Relaxed structures: P-62m TaN(11-20) on P63/mmc PtSn(10-11)

3 cells of TaN(11-20) on 3 of PtSn(10-11), with [1-100] along [1-10-1]; the film is strained by +4.8% and −1.5% in the plane and −0.7% along its normal. The learned potential PET-MAD placed the film on the substrate, for up to three pairs of terminations. DFT then relaxed up to 6 Å on each side of the interface, with the rest of the substrate held and the rest of the film rigid, and the same atoms of each slab alone.

The interface (45 N, 24 Pt, 24 Sn and 45 Ta atoms), relaxed in r2SCAN+rVV10:
138
Lattice="-6.1921 -6.5315 0 6.1921 -6.5315 0 0 0 38.4" pbc="T T F"
Pt -4.126 -7.63 7.415
Pt 0.002 -7.631 7.415
Pt 4.13 -7.63 7.415
Sn -4.123 -5.219 8.269
Sn 0.005 -5.219 8.269
Sn 4.133 -5.219 8.269
Pt 0.005 -10.052 8.665
Pt -2.059 -3.521 8.665
Pt 2.069 -3.521 8.665
Sn -2.059 -8.274 8.867
Sn 2.069 -8.274 8.867
Sn 0.005 -1.742 8.867
Pt 0 -12.357 10.118
Pt -2.064 -5.825 10.118
Pt 2.064 -5.825 10.118
Sn 0.003 -9.921 11.356
Sn -2.061 -3.39 11.356
Sn 2.067 -3.39 11.356
Pt -2.062 -8.132 11.603
Pt 2.066 -8.132 11.603
Pt 0.002 -1.6 11.603
Sn -4.126 -6.342 11.827
Sn 0.002 -6.342 11.827
Sn 4.13 -6.342 11.827
Pt -2.055 -10.445 13.101
Pt 2.07 -10.439 13.112
Pt 0 -3.905 13.117
Sn -2.041 -8.013 14.342
Sn 2.06 -7.995 14.331
Sn 0.016 -1.455 14.328
Pt -4.102 -6.227 14.495
Pt -0.003 -6.221 14.508
Pt 4.135 -6.233 14.502
Sn 2.073 -4.433 14.848
Sn 0.003 -10.961 14.853
Sn -2.062 -4.449 14.929
Pt -4.106 -8.398 16.115
Pt 0.027 -8.415 16.123
Pt 4.133 -8.436 16.095
Sn -4.136 -6.06 17.386
Sn -0.033 -6.099 17.422
Sn 4.107 -6.114 17.39
Pt -0.026 -10.935 17.514
Pt 2.058 -4.396 17.518
Sn 0.009 -2.619 17.517
Sn -2.049 -9.125 17.555
Sn 2.074 -9.07 17.64
Pt -2.081 -4.364 17.677
N 0.175 -10.577 19.649
N -1.891 -8.435 19.589
N 3.962 -6.705 19.574
N -3.982 -6.281 19.608
N -0.145 -2.31 19.618
N 1.893 -4.509 19.652
N 2.063 -8.653 19.872
N 0.01 -6.474 19.898
N -2.063 -4.289 19.934
Ta -1.022 -11.91 20.524
Ta 2.054 -10.858 20.526
Ta -0.018 -8.668 20.532
Ta 4.149 -8.625 20.515
Ta -2.074 -6.488 20.487
Ta 2.084 -6.441 20.5
Ta 0.008 -4.285 20.534
Ta -3.107 -9.746 20.564
Ta -5.15 -7.557 20.572
N 0.867 -9.935 22.104
N -1.214 -7.751 22.087
N 3.267 -7.363 22.082
N -3.26 -5.589 22.096
N 1.204 -5.188 22.105
N -0.858 -3.005 22.098
N -1.03 -11.915 22.543
N -3.092 -9.744 22.57
N -5.16 -7.556 22.576
Ta 1.045 -11.909 23.106
Ta -1.019 -9.735 23.107
Ta 2.068 -8.647 23.102
Ta -3.083 -7.557 23.103
Ta 5.149 -7.562 23.103
Ta -0.001 -6.475 23.1
Ta 3.089 -5.388 23.102
Ta -2.062 -4.295 23.101
Ta 1.023 -3.211 23.111
N 0.179 -10.653 24.667
N -1.885 -8.476 24.667
N 3.954 -6.644 24.667
N -3.949 -6.298 24.667
N 1.89 -4.467 24.667
N -0.174 -2.29 24.667
N 2.066 -8.65 25.135
N 0.002 -6.473 25.135
N -2.062 -4.296 25.135
Ta -1.031 -11.914 25.688
Ta 2.063 -10.828 25.681
Ta -3.095 -9.736 25.688
Ta -0.001 -8.65 25.681
Ta 4.131 -8.648 25.684
Ta -5.159 -7.559 25.688
Ta -2.065 -6.473 25.681
Ta 2.067 -6.471 25.684
Ta 0.003 -4.293 25.684
N 0.886 -9.901 27.275
N -1.178 -7.724 27.275
N 3.254 -7.393 27.278
N -3.242 -5.547 27.275
N 1.19 -5.216 27.278
N -0.874 -3.039 27.278
N -1.025 -11.912 27.676
N -3.089 -9.735 27.676
N -5.153 -7.557 27.676
Ta 1.032 -11.915 28.237
Ta -1.032 -9.738 28.237
Ta -3.096 -7.561 28.237
Ta 5.172 -7.554 28.231
Ta 3.108 -5.377 28.231
Ta 1.044 -3.2 28.231
Ta 2.068 -8.649 28.385
Ta 0.004 -6.472 28.385
Ta -2.06 -4.295 28.385
N 0.052 -10.727 29.831
N -2.012 -8.55 29.831
N 4.1 -6.55 29.826
N -4.076 -6.373 29.831
N 2.036 -4.373 29.826
N -0.028 -2.196 29.826
Ta 2.091 -10.753 30.56
Ta 4.141 -8.679 30.596
Ta 0.027 -8.576 30.56
Ta 2.077 -6.501 30.596
Ta -2.037 -6.399 30.56
Ta 0.013 -4.324 30.596
N 2.087 -8.624 30.785
N 0.023 -6.447 30.785
N -2.041 -4.27 30.785
Ta -1.017 -11.91 30.994
Ta -3.081 -9.733 30.994
Ta -5.145 -7.556 30.994

The strained slab of P-62m TaN(11-20) alone (45 N and 45 Ta atoms), relaxed in r2SCAN+rVV10:
90
Lattice="-6.1921 -6.5315 0 6.1921 -6.5315 0 0 0 25.6" pbc="T T F"
N 0.164 -10.639 7.122
N -1.9 -8.462 7.122
N 3.975 -6.677 7.123
N -3.964 -6.285 7.122
N 1.911 -4.5 7.123
N -0.153 -2.323 7.123
N 2.069 -8.658 7.507
N 0.005 -6.481 7.507
N -2.059 -4.304 7.507
Ta -0.004 -8.718 7.942
Ta 4.142 -8.598 7.942
Ta -2.068 -6.541 7.942
Ta 2.078 -6.421 7.942
Ta -4.132 -4.364 7.942
Ta 0.014 -4.244 7.942
Ta -1.026 -11.924 7.993
Ta -3.09 -9.747 7.993
Ta -5.154 -7.569 7.993
N 0.874 -9.969 9.602
N -1.19 -7.792 9.602
N 3.265 -7.348 9.602
N -3.254 -5.615 9.602
N 1.201 -5.171 9.602
N -0.863 -2.994 9.602
N -1.027 -11.924 10.037
N -3.091 -9.747 10.037
N -5.155 -7.57 10.037
Ta 1.046 -11.931 10.586
Ta -1.018 -9.754 10.586
Ta 2.07 -8.659 10.571
Ta -3.082 -7.577 10.586
Ta 5.156 -7.563 10.588
Ta 0.006 -6.482 10.571
Ta 3.092 -5.386 10.588
Ta -2.058 -4.304 10.571
Ta 1.028 -3.209 10.588
N 0.182 -10.662 12.149
N -1.882 -8.485 12.149
N 3.957 -6.654 12.149
N -3.946 -6.308 12.149
N 1.893 -4.477 12.149
N -0.171 -2.3 12.149
N 2.069 -8.66 12.617
N 0.006 -6.483 12.617
N -2.058 -4.306 12.617
Ta -1.028 -11.924 13.17
Ta 2.066 -10.837 13.163
Ta -3.092 -9.746 13.17
Ta 0.002 -8.66 13.163
Ta 4.134 -8.658 13.166
Ta -5.156 -7.569 13.17
Ta -2.062 -6.483 13.163
Ta 2.07 -6.481 13.166
Ta 0.006 -4.303 13.166
N 0.889 -9.911 14.757
N -1.175 -7.734 14.757
N 3.257 -7.403 14.76
N -3.239 -5.557 14.757
N 1.193 -5.226 14.76
N -0.871 -3.049 14.76
N -1.022 -11.921 15.158
N -3.086 -9.744 15.158
N -5.15 -7.567 15.158
Ta 1.035 -11.925 15.719
Ta -1.029 -9.748 15.719
Ta -3.093 -7.571 15.719
Ta 5.175 -7.564 15.713
Ta 3.111 -5.387 15.713
Ta 1.047 -3.21 15.713
Ta 2.071 -8.659 15.867
Ta 0.007 -6.482 15.867
Ta -2.057 -4.305 15.867
N 0.055 -10.737 17.312
N -2.009 -8.56 17.312
N 4.103 -6.56 17.308
N -4.073 -6.383 17.312
N 2.039 -4.383 17.308
N -0.025 -2.205 17.308
Ta 2.094 -10.763 18.042
Ta 0.03 -8.586 18.042
Ta -2.034 -6.409 18.042
Ta 4.144 -8.688 18.078
Ta 2.08 -6.511 18.078
Ta 0.016 -4.334 18.078
N 2.09 -8.634 18.267
N 0.026 -6.457 18.267
N -2.038 -4.28 18.267
Ta -1.014 -11.92 18.476
Ta -3.078 -9.742 18.476
Ta -5.142 -7.565 18.476

The interface (45 N, 24 Pt, 24 Sn and 45 Ta atoms), relaxed in r2SCAN+rVV10:
138
Lattice="-6.1921 -6.5315 0 6.1921 -6.5315 0 0 0 38.4" pbc="T T F"
Sn -4.124 -5.199 7.519
Sn 0.004 -5.199 7.519
Sn 4.132 -5.199 7.519
Pt 0.005 -9.956 7.835
Pt -2.059 -3.424 7.835
Pt 2.069 -3.424 7.835
Sn -2.06 -8.313 7.96
Sn 2.068 -8.313 7.96
Sn 0.004 -1.781 7.96
Pt -0.002 -12.432 9.155
Pt -2.066 -5.901 9.155
Pt 2.062 -5.901 9.155
Sn 0.002 -9.95 10.474
Sn -2.062 -3.418 10.474
Sn 2.066 -3.419 10.474
Pt -2.063 -8.135 10.739
Pt 2.065 -8.135 10.739
Pt 0.001 -1.603 10.739
Sn -4.126 -6.339 10.944
Sn 0.002 -6.339 10.944
Sn 4.13 -6.339 10.944
Pt -2.064 -10.445 12.206
Pt 2.064 -10.445 12.206
Pt 0 -3.913 12.206
Sn 2.074 -7.998 13.431
Sn 0.002 -1.476 13.44
Sn -2.003 -8.023 13.46
Pt -4.116 -6.22 13.676
Pt -0.001 -6.223 13.691
Pt 4.143 -6.217 13.675
Sn 0.01 -10.928 13.91
Sn 2.063 -4.458 13.925
Sn -2.064 -4.435 13.936
Pt -4.092 -8.54 15.092
Pt 4.117 -8.525 15.134
Pt 0.099 -8.496 15.225
Sn -4.143 -6.071 16.39
Sn 4.083 -6.094 16.392
Sn -0.035 -6.041 16.435
Pt -0.095 -10.844 16.584
Pt 2.036 -4.279 16.616
Pt -2.115 -4.239 16.635
Sn -0.005 -2.486 16.817
Sn -2.093 -9.045 16.891
Sn 1.932 -9.154 17.204
Pt -2.132 -6.667 18.036
Pt 2.085 -6.588 18.048
Pt 0.01 -0.075 17.998
N 1.31 -9.568 19.374
N 2.944 -3.462 19.44
N -0.823 -7.385 19.525
N 5.043 -5.638 19.531
N -2.863 -5.206 19.517
N 0.879 -1.295 19.492
N 3.099 -7.552 19.796
N -0.984 -3.253 19.846
N 1.075 -5.433 19.866
Ta 0.08 -10.864 20.336
Ta -3.033 -3.297 20.35
Ta 1.089 -3.224 20.336
Ta -2.061 -8.683 20.37
Ta 1.056 -7.637 20.369
Ta -4.085 -6.515 20.377
Ta -0.989 -5.441 20.412
Ta 3.158 -5.355 20.354
Ta -0.992 -1.054 20.411
N 1.934 -8.912 21.943
N -0.128 -6.727 21.99
N 4.327 -6.308 21.982
N -2.189 -4.542 21.989
N 2.279 -4.118 21.966
N 0.217 -1.961 21.979
N 0.044 -10.869 22.38
N -2.026 -8.695 22.407
N -4.09 -6.513 22.408
Ta -2.026 -10.864 22.96
Ta -4.095 -8.688 22.959
Ta 0.043 -8.705 22.957
Ta 3.128 -7.61 22.957
Ta -6.161 -6.514 22.964
Ta -2.019 -6.521 22.97
Ta 1.081 -5.426 22.958
Ta -4.082 -4.343 22.954
Ta -0.988 -3.248 22.963
N 1.25 -9.608 24.526
N -0.814 -7.431 24.526
N 5.024 -5.6 24.526
N -2.878 -5.254 24.526
N 2.96 -3.423 24.526
N 0.896 -1.246 24.526
N 3.137 -7.606 24.994
N 1.073 -5.429 24.994
N -0.991 -3.252 24.994
Ta 0.04 -10.87 25.547
Ta -2.024 -8.692 25.547
Ta 1.069 -7.606 25.541
Ta -4.088 -6.515 25.547
Ta -0.995 -5.429 25.541
Ta 3.137 -5.427 25.543
Ta -3.059 -3.252 25.541
Ta 1.073 -3.249 25.543
Ta -0.991 -1.072 25.543
N 1.957 -8.857 27.134
N -0.108 -6.68 27.134
N 4.325 -6.349 27.137
N -2.172 -4.503 27.134
N 2.26 -4.172 27.137
N 0.197 -1.995 27.137
N 0.046 -10.867 27.535
N -2.018 -8.69 27.535
N -4.082 -6.513 27.535
Ta -2.014 -10.865 28.09
Ta -4.078 -8.687 28.09
Ta 0.038 -8.694 28.096
Ta -6.142 -6.51 28.09
Ta -2.026 -6.517 28.096
Ta -4.09 -4.34 28.096
Ta 3.139 -7.605 28.244
Ta 1.075 -5.428 28.244
Ta -0.989 -3.251 28.244
N 1.123 -9.683 29.69
N -0.941 -7.506 29.69
N 5.171 -5.506 29.685
N -3.005 -5.329 29.69
N 3.107 -3.329 29.685
N 1.043 -1.151 29.685
Ta 3.162 -9.709 30.419
Ta 1.098 -7.532 30.419
Ta -0.966 -5.355 30.419
Ta 3.148 -5.457 30.455
Ta 1.083 -3.28 30.455
Ta -0.981 -1.103 30.455
N 3.158 -7.58 30.644
N 1.094 -5.403 30.644
N -0.97 -3.226 30.644
Ta 0.054 -10.866 30.853
Ta -2.01 -8.689 30.853
Ta -4.074 -6.511 30.853
